Relaxed structures from a DFT study of Ru on Ge's site in GeO2 (P42/mnm)

They can include metastable forms and reference structures, such as a clean host or a free molecule. Learned potentials proposed many of the starting structures, and made any amorphous part.

A periodic cell (Ge47O96Ru, charge +1, net moment 3 μB), relaxed in HSE06:
144
Lattice="0 8.8155 8.5845 8.8155 0 -8.5845 0 8.8155 -8.5845" pbc="T T T"
O 7.464 7.465 -14.306
Ge 8.811 8.812 -14.302
Ge 6.611 6.612 -12.876
O 7.958 9.667 -12.874
Ge 8.795 4.428 -11.463
Ge 4.427 8.796 -11.463
O 7.463 7.464 -11.447
Ge 8.813 8.814 -11.444
O 5.749 10.165 -11.445
O 7.458 11.874 -11.444
Ge 8.814 13.225 -11.442
O 7.96 5.263 -10.015
Ge 6.611 6.612 -10.015
O 5.262 7.961 -10.015
O 3.57 9.653 -10.015
O 7.957 9.665 -10.015
Ge 6.614 11.015 -10.015
O 5.249 12.367 -10.015
O 7.957 14.082 -10.015
O 7.473 3.059 -8.584
Ge 4.41 4.41 -8.585
Ge 8.795 4.428 -8.567
O 5.759 5.76 -8.583
O 3.058 7.474 -8.584
O 7.463 7.464 -8.583
Ge 4.428 8.796 -8.567
Ge 8.813 8.814 -8.585
O 5.749 10.165 -8.584
O 7.458 11.874 -8.586
Ge 8.814 13.225 -8.587
Ge 4.441 13.257 -8.579
Ge 8.781 17.598 -8.579
O 1.343 10.16 -8.546
O 3.063 11.88 -8.546
O 7.962 0.852 -7.153
Ge 6.61 2.206 -7.153
O 5.264 3.557 -7.156
O 3.556 5.265 -7.156
Ge 2.205 6.611 -7.153
Ge 6.611 6.612 -7.154
O 0.851 7.963 -7.153
O 3.549 9.674 -7.153
O 7.958 9.667 -7.156
Ge 6.612 11.018 -7.153
O 5.26 12.372 -7.153
O 7.96 14.079 -7.156
O 7.96 5.263 -7.142
O 5.262 7.961 -7.142
Ge 2.203 11.02 -7.093
Ge 6.611 15.427 -7.143
O 5.755 1.352 -5.723
O 3.059 3.06 -5.745
O 7.467 3.056 -5.722
Ge 4.412 4.412 -5.728
O 1.352 5.756 -5.723
O 5.758 5.759 -5.724
O 3.055 7.468 -5.722
O 7.464 7.465 -5.724
Ge 4.405 8.819 -5.712
Ge 8.811 8.812 -5.728
O 1.347 10.164 -5.7
O 5.755 10.168 -5.722
O 3.059 11.876 -5.7
O 7.467 11.872 -5.723
Ge 4.412 13.228 -5.717
O 5.758 14.574 -5.721
O 3.549 0.858 -4.292
Ge 6.612 2.203 -4.292
O 0.857 3.55 -4.292
O 5.26 3.557 -4.292
O 3.556 5.261 -4.292
O 7.96 5.263 -4.289
Ge 2.202 6.613 -4.292
Ge 6.611 6.612 -4.303
O 0.851 7.959 -4.289
O 5.263 7.961 -4.289
O 3.554 9.669 -4.284
O 7.962 9.668 -4.292
Ge 2.203 11.02 -4.268
Ge 6.61 11.021 -4.292
O 0.853 12.37 -4.284
O 5.264 12.372 -4.289
O 3.556 14.08 -4.289
O 7.96 14.078 -4.303
O 5.262 16.777 -4.303
O 3.063 3.064 -2.899
Ge 4.441 4.442 -2.866
O 1.349 5.75 -2.861
O 5.764 5.765 -2.862
O 3.058 7.459 -2.86
O 7.458 7.459 -2.862
Ge 4.409 8.815 -2.858
Ge 8.782 8.782 -2.866
O 1.348 10.164 -2.854
O 5.764 10.165 -2.86
O 3.059 11.875 -2.854
O 7.473 11.874 -2.861
Ge 4.41 13.226 -2.86
O 1.349 14.581 -2.86
O 5.759 14.576 -2.862
O 3.058 16.289 -2.861
Ru 2.203 2.204 -1.43
O 0.837 3.571 -1.43
O 3.55 5.25 -1.43
Ge 2.199 6.615 -1.43
Ge 6.611 6.612 -1.43
O 0.849 7.958 -1.43
O 5.265 7.958 -1.43
O 3.557 9.667 -1.43
O 7.973 9.673 -1.43
Ge 2.203 11.02 -1.43
Ge 6.609 11.024 -1.43
O 0.85 12.373 -1.43
O 5.266 12.374 -1.43
O 3.558 14.082 -1.43
Ge 2.208 15.425 -1.43
O 0.856 16.789 -1.43
O 1.349 5.75 0
O 5.764 5.765 0.001
O 3.058 7.459 -0.001
O 7.458 7.459 0.001
Ge 4.409 8.815 -0.003
O 1.348 10.164 -0.007
O 5.764 10.165 -0.001
O 3.059 11.875 -0.007
O 1.349 14.581 -0.001
O 0.858 3.55 1.432
O 3.556 5.261 1.431
Ge 2.202 6.613 1.432
O 0.851 7.959 1.429
O 5.263 7.961 1.428
O 3.554 9.669 1.424
Ge 2.203 11.02 1.408
O 0.853 12.37 1.424
O 1.347 10.164 2.839
Ge 0.002 4.405 2.872
O 1.352 5.756 2.862
O 3.055 7.468 2.861
Ge 4.405 8.818 2.852
Ge 0.002 13.221 2.852
Ge 2.203 11.02 4.232
Ge 2.205 6.611 4.292
O 0.851 7.963 4.292
O 1.344 10.16 5.685

A periodic cell (Ge47O96Ru, net moment 2 μB), relaxed in HSE06:
144
Lattice="0 8.8155 8.5845 8.8155 0 -8.5845 0 8.8155 -8.5845" pbc="T T T"
O 7.457 7.458 -14.298
O 7.962 5.263 -12.875
Ge 6.611 6.612 -12.87
O 5.263 7.963 -12.875
O 7.96 9.671 -12.85
Ge 8.813 4.407 -11.447
O 7.463 7.464 -11.438
Ge 4.406 8.814 -11.447
O 5.754 10.168 -11.441
O 7.463 11.876 -11.441
O 7.96 5.257 -10.013
Ge 6.61 6.611 -10.013
O 5.257 7.961 -10.013
O 3.551 9.67 -10.017
O 7.96 9.671 -10.008
Ge 6.609 11.022 -10.013
O 5.26 12.371 -10.015
O 7.96 14.08 -10.017
O 7.473 3.043 -8.584
Ge 4.407 4.408 -8.584
Ge 8.814 4.404 -8.584
O 5.756 5.757 -8.584
O 3.043 7.474 -8.584
O 7.463 7.464 -8.584
Ge 4.403 8.815 -8.584
O 5.754 10.168 -8.584
O 7.463 11.877 -8.584
O 5.261 3.554 -7.155
O 3.554 5.262 -7.155
O 7.96 5.257 -7.155
Ge 6.61 6.611 -7.155
O 5.257 7.961 -7.155
O 3.551 9.67 -7.151
O 7.96 9.671 -7.161
Ge 6.609 11.022 -7.155
O 5.26 12.371 -7.154
O 7.96 14.08 -7.151
O 7.946 0.869 -7.071
Ge 6.609 2.206 -7.145
Ge 2.205 6.61 -7.145
O 0.868 7.947 -7.072
Ge 2.217 11.034 -7.141
Ge 6.597 15.413 -7.141
O 5.747 1.358 -5.712
O 3.058 3.059 -5.725
O 7.457 3.068 -5.712
Ge 4.407 4.408 -5.722
Ge 8.813 4.407 -5.721
O 1.357 5.748 -5.712
O 5.757 5.757 -5.725
O 3.068 7.458 -5.712
O 7.463 7.464 -5.731
Ge 0 8.816 -5.68
Ge 4.406 8.814 -5.721
O 1.357 10.174 -5.713
O 5.754 10.168 -5.727
O 3.062 11.879 -5.716
O 7.463 11.876 -5.727
Ge 4.407 13.223 -5.721
O 5.752 14.568 -5.716
Ge 6.608 2.207 -4.286
O 5.26 3.555 -4.291
O 3.555 5.26 -4.291
O 7.962 5.263 -4.293
Ge 2.207 6.609 -4.286
Ge 6.611 6.612 -4.298
O 0.855 7.96 -4.265
O 5.263 7.963 -4.293
O 3.552 9.668 -4.291
O 7.96 9.671 -4.318
Ge 2.203 11.02 -4.286
Ge 6.608 11.023 -4.298
O 0.852 12.368 -4.291
O 5.26 12.371 -4.293
O 3.555 14.076 -4.293
O 3.062 3.063 -2.867
Ge 4.407 4.408 -2.862
O 1.352 5.755 -2.857
O 5.752 5.753 -2.867
O 3.06 7.463 -2.857
O 7.457 7.458 -2.87
Ge 4.408 8.818 -2.862
O 1.352 10.168 -2.853
O 5.747 10.174 -2.871
O 3.058 11.874 -2.859
O 7.457 11.884 -2.871
Ge 0.001 13.224 -2.862
Ge 4.407 13.223 -2.862
O 1.358 14.563 -2.871
O 5.757 14.573 -2.859
O 3.068 16.273 -2.871
Ge -0.001 8.816 -2.844
O 7.946 9.684 -1.512
O 0.868 16.763 -1.512
Ge 2.217 2.218 -1.443
O 0.854 3.552 -1.432
O 3.554 5.261 -1.43
Ge 2.206 6.609 -1.428
Ge 6.597 6.598 -1.443
O 0.854 7.961 -1.423
O 5.264 7.961 -1.432
O 3.558 9.67 -1.428
Ge 2.205 11.021 -1.428
Ge 6.609 11.021 -1.439
O 0.854 12.374 -1.428
O 5.261 12.37 -1.429
O 3.553 14.077 -1.429
Ge 2.205 15.426 -1.439
Ru -0.001 0 0
O 1.374 1.374 0
O 3.063 3.063 0
Ge 4.407 4.408 0
O 1.352 5.755 0
O 5.752 5.753 0
O 7.441 7.442 0
O 3.06 7.464 0
Ge 0 8.816 0
Ge 4.412 8.816 0
O 1.351 10.168 0
O 5.772 10.158 0
O 3.058 11.874 0
Ge 0 13.228 0
O 1.341 14.588 0
O 0.854 3.552 1.433
O 3.554 5.261 1.431
Ge 2.206 6.609 1.429
O 0.854 7.961 1.424
O 5.264 7.961 1.433
O 3.558 9.67 1.429
Ge 2.205 11.021 1.429
O 0.854 12.374 1.429
Ge -0.001 8.816 2.845
O 1.352 5.755 2.857
O 3.06 7.463 2.857
Ge 4.408 8.818 2.863
O 1.352 10.168 2.854
Ge 0.002 13.225 2.863
Ge 2.207 6.608 4.287
O 0.855 7.96 4.266
O 3.552 9.668 4.292
Ge 2.203 11.02 4.287
O 0.852 12.368 4.292
Ge 0 8.816 5.681
O 1.358 10.174 5.714

A periodic cell (Ge47O96Ru, charge -1, net moment 1 μB), relaxed in HSE06:
144
Lattice="0 8.8155 8.5845 8.8155 0 -8.5845 0 8.8155 -8.5845" pbc="T T T"
O 7.457 7.465 -14.302
Ge 8.807 8.824 -14.305
O 7.956 9.676 -12.875
Ge 4.409 8.817 -11.452
Ge 8.814 13.223 -11.452
Ge 8.814 4.407 -11.439
O 7.469 7.463 -11.446
O 5.76 10.169 -11.449
O 7.463 11.871 -11.449
O 7.96 5.262 -10.01
Ge 6.611 6.618 -10.016
O 5.289 7.981 -10.034
O 3.573 9.698 -10.034
O 7.961 9.67 -10.016
Ge 6.611 11.02 -10.013
O 5.261 12.37 -10.016
O 7.934 14.058 -10.033
O 3.091 7.5 -8.702
Ge 8.807 0.009 -8.586
O 7.467 3.06 -8.588
Ge 4.415 4.4 -8.586
Ge 8.812 4.405 -8.582
O 5.766 5.759 -8.589
O 7.466 7.468 -8.582
Ge 4.393 8.802 -8.597
Ge 8.814 8.817 -8.583
O 5.757 10.165 -8.583
O 3.06 11.875 -8.582
O 7.466 11.874 -8.583
Ge 4.409 13.223 -8.583
O 5.757 14.571 -8.582
O 7.941 0.875 -7.153
Ge 6.611 2.204 -7.153
O 5.282 3.534 -7.153
O 3.601 5.215 -7.153
O 7.961 5.263 -7.153
Ru 2.204 6.612 -7.153
Ge 6.603 6.617 -7.153
O 0.806 8.009 -7.153
O 5.254 7.959 -7.153
O 3.55 9.663 -7.153
O 7.962 9.669 -7.153
Ge 2.209 11.011 -7.153
Ge 6.611 11.02 -7.153
O 5.261 12.37 -7.153
O 7.969 14.081 -7.153
Ge 6.62 15.422 -7.153
O 5.756 1.349 -5.719
O 3.056 3.05 -5.718
O 7.467 3.06 -5.719
Ge 4.415 4.4 -5.72
Ge 8.812 4.405 -5.724
O 5.766 5.759 -5.718
O 7.466 7.468 -5.725
Ge 4.393 8.802 -5.71
Ge 8.814 8.817 -5.723
O 1.351 10.174 -5.718
O 5.757 10.165 -5.723
O 3.06 11.875 -5.725
O 7.466 11.874 -5.723
Ge 4.409 13.223 -5.723
O 5.757 14.571 -5.725
O 1.316 5.724 -5.604
O 3.091 7.5 -5.604
Ge 6.611 2.204 -4.291
O 5.267 3.548 -4.291
O 3.567 5.249 -4.281
O 7.96 5.262 -4.296
Ge 2.204 6.612 -4.274
Ge 6.611 6.618 -4.29
O 0.841 7.975 -4.281
O 5.289 7.981 -4.273
O 3.573 9.698 -4.273
O 7.961 9.67 -4.29
Ge 2.209 11.019 -4.29
Ge 6.611 11.02 -4.294
O 0.854 12.369 -4.296
O 5.261 12.37 -4.291
O 3.556 14.075 -4.298
O 7.934 14.058 -4.273
Ge 6.612 15.422 -4.29
O 5.263 16.777 -4.296
O 3.054 3.062 -2.862
Ge 4.408 4.408 -2.862
O 5.754 5.761 -2.862
O 7.469 7.463 -2.86
Ge 0 8.816 -2.862
Ge 4.409 8.817 -2.855
O 1.353 10.162 -2.862
O 5.76 10.169 -2.857
O 3.054 11.877 -2.86
O 7.463 11.871 -2.857
Ge 4.408 13.224 -2.86
O 1.349 14.573 -2.887
O 5.754 14.577 -2.86
O 3.058 16.282 -2.887
O 1.349 5.757 -2.835
O 3.058 7.467 -2.835
Ge 2.209 2.204 -1.432
O 0.854 3.553 -1.426
O 3.556 5.26 -1.424
Ge 2.204 6.612 -1.421
Ge 6.612 6.606 -1.432
O 0.851 7.964 -1.424
O 5.263 7.962 -1.426
O 3.553 9.671 -1.426
O 7.956 9.676 -1.431
Ge 2.198 11.02 -1.432
Ge 6.611 11.02 -1.431
O 0.834 12.342 -1.449
O 5.267 12.364 -1.431
O 3.566 14.065 -1.441
Ge 2.204 15.428 -1.448
O 0.841 16.79 -1.441
O 1.316 14.54 -0.118
O 1.351 1.359 -0.004
O 1.35 5.758 0.007
O 3.058 7.466 0.006
O 7.457 7.465 -0.004
Ge 4.411 8.819 0.003
O 1.347 10.165 0.003
O 5.756 10.164 -0.003
O 3.056 11.865 -0.004
Ge 0.014 13.238 -0.012
O 0.854 3.554 1.431
O 3.554 5.262 1.431
Ge 2.204 6.612 1.431
O 0.853 7.962 1.431
O 5.262 7.961 1.431
O 3.553 9.671 1.431
Ge 2.199 11.028 1.431
O 0.857 12.377 1.431
O 1.35 5.758 2.856
O 3.058 7.466 2.856
Ge 4.411 8.819 2.86
O 1.347 10.165 2.86
Ge 0.014 13.238 2.875
Ge 2.204 6.612 4.283
O 0.851 7.964 4.287
O 3.553 9.671 4.288
Ge 2.198 11.02 4.294
O 0.834 12.342 4.312
Ge 0 8.816 5.724
O 1.353 10.162 5.724

A periodic cell (Ge47O96Ru, charge +1, net moment 3 μB), relaxed in DD-r2SCAN (24.9% exact exchange):
144
Lattice="0 8.7384 8.5328 8.7384 0 -8.5328 0 8.7384 -8.5328" pbc="T T T"
O 7.402 7.402 -14.22
Ge 8.734 8.734 -14.215
Ge 6.554 6.554 -12.799
O 7.886 9.585 -12.796
Ge 8.716 4.392 -11.395
O 7.4 7.401 -11.378
Ge 4.391 8.716 -11.395
Ge 8.736 8.736 -11.375
O 5.697 10.073 -11.377
O 7.395 11.773 -11.375
Ge 8.737 13.109 -11.373
O 7.887 5.221 -9.954
Ge 6.554 6.554 -9.954
O 5.22 7.887 -9.954
O 3.541 9.567 -9.954
O 7.885 9.583 -9.954
Ge 6.556 10.919 -9.954
O 5.204 12.254 -9.954
O 7.885 13.96 -9.954
O 7.41 3.035 -8.532
Ge 4.371 4.372 -8.534
Ge 8.716 4.392 -8.513
O 5.707 5.707 -8.53
O 3.034 7.411 -8.532
O 7.401 7.401 -8.53
Ge 4.391 8.716 -8.513
Ge 8.736 8.736 -8.534
O 1.328 10.067 -8.488
O 5.697 10.073 -8.532
O 3.04 11.779 -8.488
O 7.395 11.773 -8.534
Ge 4.401 13.14 -8.527
Ge 8.737 13.109 -8.535
Ge 8.706 17.445 -8.527
O 7.89 0.847 -7.109
Ge 6.552 2.186 -7.109
O 5.221 3.523 -7.113
O 3.522 5.221 -7.113
O 7.888 5.22 -7.098
Ge 2.185 6.553 -7.109
Ge 6.554 6.554 -7.11
O 0.846 7.89 -7.109
O 5.22 7.888 -7.098
O 3.517 9.591 -7.109
O 7.886 9.585 -7.113
Ge 6.555 10.922 -7.109
O 5.217 12.261 -7.109
O 7.888 13.958 -7.113
Ge 6.554 15.292 -7.1
Ge 2.184 10.923 -7.048
O 5.702 1.338 -5.689
O 3.036 3.036 -5.711
O 7.405 3.032 -5.687
Ge 4.373 4.374 -5.694
O 1.337 5.703 -5.689
O 5.705 5.706 -5.689
O 3.031 7.405 -5.687
O 7.402 7.402 -5.689
Ge 4.366 8.741 -5.677
Ge 8.734 8.734 -5.694
O 1.333 10.072 -5.665
O 5.702 10.076 -5.687
O 3.036 11.774 -5.665
O 7.405 11.77 -5.689
Ge 4.373 13.112 -5.682
O 5.705 14.444 -5.687
O 3.517 0.852 -4.267
Ge 6.555 2.184 -4.266
O 0.852 3.517 -4.267
O 5.217 3.523 -4.267
O 3.522 5.217 -4.267
O 7.888 5.22 -4.263
Ge 2.183 6.555 -4.266
Ge 6.554 6.554 -4.276
O 0.846 7.886 -4.263
O 5.219 7.888 -4.263
O 3.52 9.587 -4.258
O 7.89 9.585 -4.267
Ge 6.552 10.924 -4.266
O 0.848 12.259 -4.258
O 5.221 12.261 -4.263
O 3.522 13.96 -4.263
O 7.888 13.958 -4.278
O 5.22 16.626 -4.278
Ge 2.184 10.923 -4.242
O 3.041 3.041 -2.887
Ge 4.401 4.401 -2.849
O 1.334 5.697 -2.844
O 5.711 5.711 -2.844
O 3.034 7.396 -2.842
O 7.396 7.396 -2.844
Ge 4.37 8.737 -2.84
Ge 8.706 8.706 -2.849
O 1.334 10.073 -2.836
O 5.712 10.073 -2.842
O 3.035 11.774 -2.836
O 7.41 11.773 -2.844
Ge 4.371 13.11 -2.842
O 5.707 14.445 -2.845
O 1.335 14.45 -2.842
O 3.034 16.149 -2.844
Ru 2.184 2.185 -1.421
O 0.828 3.541 -1.422
O 3.515 5.205 -1.422
Ge 2.18 6.556 -1.422
Ge 6.554 6.554 -1.422
O 0.844 7.885 -1.422
O 5.222 7.886 -1.422
O 3.523 9.585 -1.421
O 7.903 9.592 -1.422
Ge 2.184 10.923 -1.422
Ge 6.551 10.927 -1.422
O 0.846 12.262 -1.421
O 5.222 12.263 -1.422
O 3.524 13.961 -1.421
Ge 2.189 15.29 -1.421
O 0.853 16.642 -1.421
O 1.334 5.697 0.001
O 5.711 5.711 0.001
O 3.034 7.396 -0.001
O 7.396 7.396 0.001
Ge 4.37 8.737 -0.003
O 1.334 10.073 -0.007
O 5.712 10.073 -0.001
O 3.035 11.774 -0.007
O 1.335 14.45 -0.001
O 0.852 3.517 1.424
O 3.522 5.218 1.424
Ge 2.183 6.555 1.423
O 0.846 7.886 1.42
O 5.219 7.888 1.42
O 3.52 9.587 1.415
Ge 2.184 10.923 1.399
O 0.848 12.259 1.415
O 1.337 5.703 2.846
O 3.031 7.405 2.844
Ge 4.366 8.741 2.834
O 1.333 10.072 2.822
Ge 0.002 13.105 2.834
Ge 0.002 4.367 2.856
Ge 2.184 10.923 4.205
Ge 2.185 6.553 4.266
O 0.846 7.89 4.266
O 1.328 10.067 5.645

A periodic cell (Ge47O96Ru, net moment 2 μB), relaxed in DD-r2SCAN (24.9% exact exchange):
144
Lattice="0 8.7384 8.5328 8.7384 0 -8.5328 0 8.7384 -8.5328" pbc="T T T"
O 7.394 7.395 -14.211
O 7.89 5.22 -12.798
Ge 6.554 6.554 -12.793
O 5.22 7.891 -12.798
O 7.887 9.589 -12.772
Ge 8.736 4.369 -11.378
O 7.401 7.401 -11.368
Ge 4.368 8.737 -11.378
O 5.702 10.076 -11.372
O 7.4 11.775 -11.372
O 7.888 5.214 -9.952
Ge 6.552 6.553 -9.952
O 5.213 7.889 -9.952
O 3.518 9.589 -9.957
Ge 6.551 10.926 -9.952
O 5.217 12.26 -9.955
O 7.888 13.959 -9.957
O 7.888 9.589 -9.947
O 7.411 3.018 -8.532
Ge 4.369 4.369 -8.532
O 5.703 5.704 -8.532
O 3.018 7.412 -8.532
O 7.401 7.401 -8.532
Ge 4.365 8.738 -8.532
O 5.701 10.076 -8.532
O 7.4 11.775 -8.532
Ge 6.55 2.188 -7.101
O 5.217 3.521 -7.112
O 3.52 5.218 -7.112
O 7.888 5.214 -7.113
Ge 2.187 6.551 -7.101
Ge 6.552 6.553 -7.113
O 5.213 7.889 -7.113
O 3.518 9.589 -7.108
O 7.888 9.589 -7.118
Ge 2.2 10.939 -7.097
Ge 6.551 10.926 -7.112
O 5.217 12.26 -7.11
O 7.888 13.959 -7.108
Ge 6.538 15.277 -7.097
O 7.872 0.866 -7.022
O 0.865 7.873 -7.022
O 5.693 1.345 -5.677
O 3.034 3.034 -5.69
O 7.394 3.045 -5.677
Ge 4.369 4.369 -5.687
Ge 8.736 4.369 -5.687
O 1.344 5.693 -5.677
O 5.704 5.704 -5.69
O 3.045 7.394 -5.677
O 7.401 7.401 -5.697
Ge 4.368 8.737 -5.687
O 1.343 10.082 -5.678
O 5.702 10.076 -5.693
O 3.039 11.778 -5.681
O 7.4 11.775 -5.693
Ge 4.369 13.108 -5.687
O 5.699 14.438 -5.681
Ge 0 8.739 -5.644
Ge 6.55 2.188 -4.26
O 5.216 3.522 -4.265
O 3.521 5.217 -4.265
O 7.89 5.22 -4.267
Ge 2.187 6.551 -4.26
Ge 6.554 6.554 -4.272
O 5.22 7.891 -4.267
O 3.518 9.586 -4.265
O 7.887 9.589 -4.293
Ge 2.184 10.923 -4.26
Ge 6.55 10.926 -4.272
O 0.847 12.257 -4.265
O 5.216 12.26 -4.267
O 3.521 13.955 -4.267
O 0.85 7.888 -4.239
O 3.039 3.039 -2.851
O 5.699 5.7 -2.851
O 7.394 7.395 -2.854
O 5.693 10.083 -2.855
O 7.394 11.784 -2.855
O 1.344 14.432 -2.855
O 3.045 16.133 -2.855
Ge 4.369 4.369 -2.845
O 1.337 5.702 -2.839
O 3.036 7.401 -2.839
Ge 0 8.739 -2.826
Ge 4.37 8.741 -2.845
O 1.337 10.076 -2.836
O 3.034 11.773 -2.842
Ge 0.002 13.108 -2.845
Ge 4.369 13.108 -2.845
O 5.704 14.443 -2.842
O 7.872 9.604 -1.51
O 0.865 16.611 -1.51
Ge 2.2 2.2 -1.435
O 0.85 3.519 -1.424
O 3.521 5.217 -1.422
Ge 6.538 6.538 -1.435
Ge 2.187 6.552 -1.42
O 0.85 7.888 -1.414
O 5.22 7.888 -1.424
O 3.524 9.589 -1.42
Ge 2.186 10.924 -1.419
Ge 6.55 10.926 -1.431
O 0.85 12.263 -1.42
O 5.217 12.259 -1.42
O 3.52 13.956 -1.42
Ge 2.187 15.289 -1.431
Ru 0 0 0
O 1.365 1.365 0
O 3.04 3.041 0
Ge 0 4.365 0
Ge 4.369 4.369 0
O 1.337 5.702 0
O 5.697 5.698 0
O 3.037 7.401 0
O 7.373 7.374 0
Ge 0 8.739 0
Ge 4.373 8.739 0
O 1.337 10.076 0
O 5.72 10.066 0
O 3.034 11.773 0
Ge 0 13.112 0
O 1.327 14.459 0
O 0.85 3.519 1.425
O 3.521 5.217 1.423
Ge 2.187 6.552 1.42
O 0.85 7.888 1.415
O 5.22 7.888 1.425
O 3.524 9.589 1.42
Ge 2.186 10.924 1.42
O 0.85 12.263 1.42
O 1.337 5.702 2.84
O 3.036 7.401 2.84
Ge 0 8.739 2.827
Ge 4.37 8.741 2.846
O 1.337 10.076 2.836
Ge 0.002 13.108 2.846
O 0.85 7.888 4.24
Ge 2.187 6.551 4.261
O 3.518 9.586 4.266
Ge 2.184 10.923 4.261
O 0.847 12.257 4.266
Ge 0 8.739 5.645
O 1.343 10.082 5.679

A periodic cell (Ge47O96Ru, charge -1, net moment 1 μB), relaxed in DD-r2SCAN (24.9% exact exchange):
144
Lattice="0 8.7384 8.5328 8.7384 0 -8.5328 0 8.7384 -8.5328" pbc="T T T"
O 7.393 7.403 -14.215
Ge 8.729 8.748 -14.218
O 7.883 9.593 -12.797
Ge 8.737 4.368 -11.371
O 7.406 7.399 -11.377
Ge 4.37 8.74 -11.382
O 5.707 10.077 -11.38
O 7.4 11.77 -11.38
Ge 8.737 13.107 -11.382
Ge 6.553 6.559 -9.956
O 5.247 7.91 -9.973
O 3.54 9.617 -9.973
O 7.889 9.588 -9.955
Ge 6.553 10.923 -9.954
O 5.218 12.259 -9.955
O 7.86 13.937 -9.973
O 7.888 5.219 -9.95
O 3.069 7.439 -8.657
O 7.404 3.036 -8.537
Ge 8.735 4.367 -8.53
O 5.714 5.705 -8.537
O 7.403 7.405 -8.529
Ge 4.358 8.728 -8.545
Ge 8.737 8.74 -8.531
O 5.704 10.074 -8.531
O 3.036 11.773 -8.529
O 7.403 11.773 -8.531
Ge 4.37 13.107 -8.531
O 5.703 14.441 -8.529
O 7.867 0.872 -7.11
Ge 6.553 2.185 -7.11
O 5.24 3.498 -7.11
O 3.575 5.164 -7.11
O 7.888 5.219 -7.11
Ru 2.184 6.554 -7.11
Ge 6.545 6.558 -7.11
O 0.794 7.944 -7.11
O 5.21 7.886 -7.11
O 3.516 9.58 -7.11
O 7.889 9.588 -7.11
Ge 2.188 10.915 -7.11
Ge 6.553 10.923 -7.11
O 5.218 12.259 -7.11
O 7.897 13.96 -7.11
Ge 6.562 15.288 -7.11
O 5.703 1.334 -5.683
O 3.033 3.024 -5.682
O 7.404 3.036 -5.683
Ge 4.378 4.36 -5.685
Ge 8.735 4.367 -5.689
O 5.714 5.705 -5.682
O 7.403 7.405 -5.69
Ge 4.358 8.728 -5.675
Ge 8.737 8.74 -5.688
O 1.336 10.083 -5.682
O 5.704 10.074 -5.689
O 3.036 11.773 -5.69
O 7.403 11.773 -5.689
Ge 4.37 13.107 -5.688
O 5.703 14.441 -5.69
O 1.299 5.669 -5.563
O 3.069 7.439 -5.563
Ge 6.553 2.185 -4.265
O 5.223 3.515 -4.264
O 3.532 5.206 -4.255
O 7.888 5.219 -4.27
Ge 6.553 6.559 -4.264
O 0.836 7.902 -4.255
O 7.889 9.588 -4.264
Ge 2.19 10.923 -4.264
Ge 6.553 10.923 -4.266
O 0.849 12.258 -4.27
O 5.218 12.259 -4.264
O 3.522 13.955 -4.272
Ge 6.553 15.287 -4.264
O 5.219 16.627 -4.27
Ge 2.184 6.554 -4.247
O 5.247 7.91 -4.247
O 3.54 9.617 -4.247
O 7.86 13.937 -4.247
O 1.334 14.443 -2.87
O 3.034 16.142 -2.87
O 3.03 3.038 -2.844
Ge 4.368 4.37 -2.844
O 1.334 5.704 -2.817
O 5.701 5.708 -2.844
O 3.034 7.404 -2.817
O 7.406 7.399 -2.842
Ge 0 8.738 -2.844
Ge 4.37 8.74 -2.838
O 1.339 10.07 -2.844
O 5.707 10.077 -2.839
O 3.03 11.776 -2.843
O 7.4 11.77 -2.839
Ge 4.368 13.108 -2.843
O 5.701 14.447 -2.842
Ge 2.19 2.185 -1.423
O 0.849 3.52 -1.417
O 3.522 5.216 -1.415
Ge 6.553 6.549 -1.423
Ge 2.184 6.554 -1.412
O 0.846 7.892 -1.415
O 5.219 7.889 -1.417
O 3.519 9.588 -1.417
O 7.883 9.593 -1.423
Ge 2.179 10.923 -1.423
Ge 6.553 10.923 -1.422
O 0.828 12.229 -1.44
O 5.224 12.253 -1.423
O 3.532 13.944 -1.432
Ge 2.184 15.292 -1.44
O 0.836 16.64 -1.432
O 1.299 14.407 -0.124
O 1.336 1.345 -0.005
O 1.335 5.705 0.007
O 3.033 7.403 0.007
O 7.393 7.403 -0.005
Ge 4.372 8.741 0.002
Ge 8.729 8.748 -0.002
O 1.333 10.073 0.003
O 5.703 10.072 -0.004
O 3.033 11.763 -0.005
Ge 0.011 13.119 -0.012
Ge 4.378 13.098 -0.002
O 0.849 3.52 1.423
O 3.52 5.218 1.423
Ge 2.184 6.554 1.423
O 0.848 7.89 1.423
O 5.218 7.889 1.423
O 3.519 9.588 1.423
Ge 2.18 10.932 1.423
O 0.852 12.266 1.423
O 1.335 5.705 2.839
O 3.033 7.403 2.839
Ge 4.372 8.741 2.843
O 1.333 10.073 2.843
Ge 0.011 13.119 2.858
Ge 2.184 6.554 4.258
O 0.846 7.892 4.261
O 3.519 9.588 4.263
Ge 2.179 10.923 4.269
O 0.828 12.229 4.286
Ge 0 8.738 5.69
O 1.339 10.07 5.69
